Relaxed surfaces of BaSc6Te8 (P2/m)

Miller indices refer to the conventional cell with roughly a = 7.3 Å, b = 4.2 Å, c = 15.1 Å, beta = 99.2°. A slab's termination, or an adsorbate's site, needn't be the most stable one. Unless it was free, the lattice is the bulk crystal's, which may come from another functional.

A (001) slab with Sc2Te4 beyond the crystal's formula (BaSc8Te12), relaxed in r2SCAN:
21
Lattice="4.2376 0 0 0 7.2117 0 0 0 34.0353" pbc="T T F"
Te 2.119 5.946 7.848
Te 0 2.34 7.856
Sc 2.119 1.147 9.344
Sc 0 4.761 9.349
Te 2.119 3.561 11.229
Te 0 7.157 11.257
Sc 0 2.384 12.989
Sc 2.119 5.933 13.05
Te 2.119 1.208 14.614
Te 0 4.731 14.648
Ba 0 0 17.018
Te 0 2.48 19.387
Te 2.119 6.003 19.421
Sc 2.119 1.278 20.985
Sc 0 4.828 21.047
Te 0 0.055 22.778
Te 2.119 3.651 22.806
Sc 0 2.45 24.686
Sc 2.119 6.065 24.691
Te 2.119 1.266 26.187
Te 0 4.872 26.179

A (001) slab with Sc6Te8 beyond the crystal's formula (BaSc12Te16), relaxed in r2SCAN:
29
Lattice="4.2376 0 0 0 7.2117 0 0 0 40.7383" pbc="T T F"
Te 2.119 1.11 7.862
Te 0 4.713 7.868
Sc 2.119 3.524 9.361
Sc 0 7.134 9.355
Te 2.119 5.934 11.248
Te 0 2.324 11.25
Sc 2.119 1.132 12.988
Sc 0 4.738 12.995
Te 2.119 3.555 14.629
Te 0 7.152 14.656
Sc 0 2.391 16.323
Sc 2.119 5.933 16.389
Te 2.119 1.208 17.963
Te 0 4.735 17.997
Ba 0 0 20.369
Te 0 2.477 22.741
Te 2.119 6.003 22.776
Sc 2.119 1.278 24.349
Sc 0 4.82 24.415
Te 0 0.06 26.082
Te 2.119 3.657 26.109
Sc 0 2.473 27.743
Sc 2.119 6.08 27.751
Te 2.119 1.278 29.49
Te 0 4.887 29.488
Sc 0 0.078 31.383
Sc 2.119 3.688 31.377
Te 0 2.499 32.871
Te 2.119 6.102 32.876
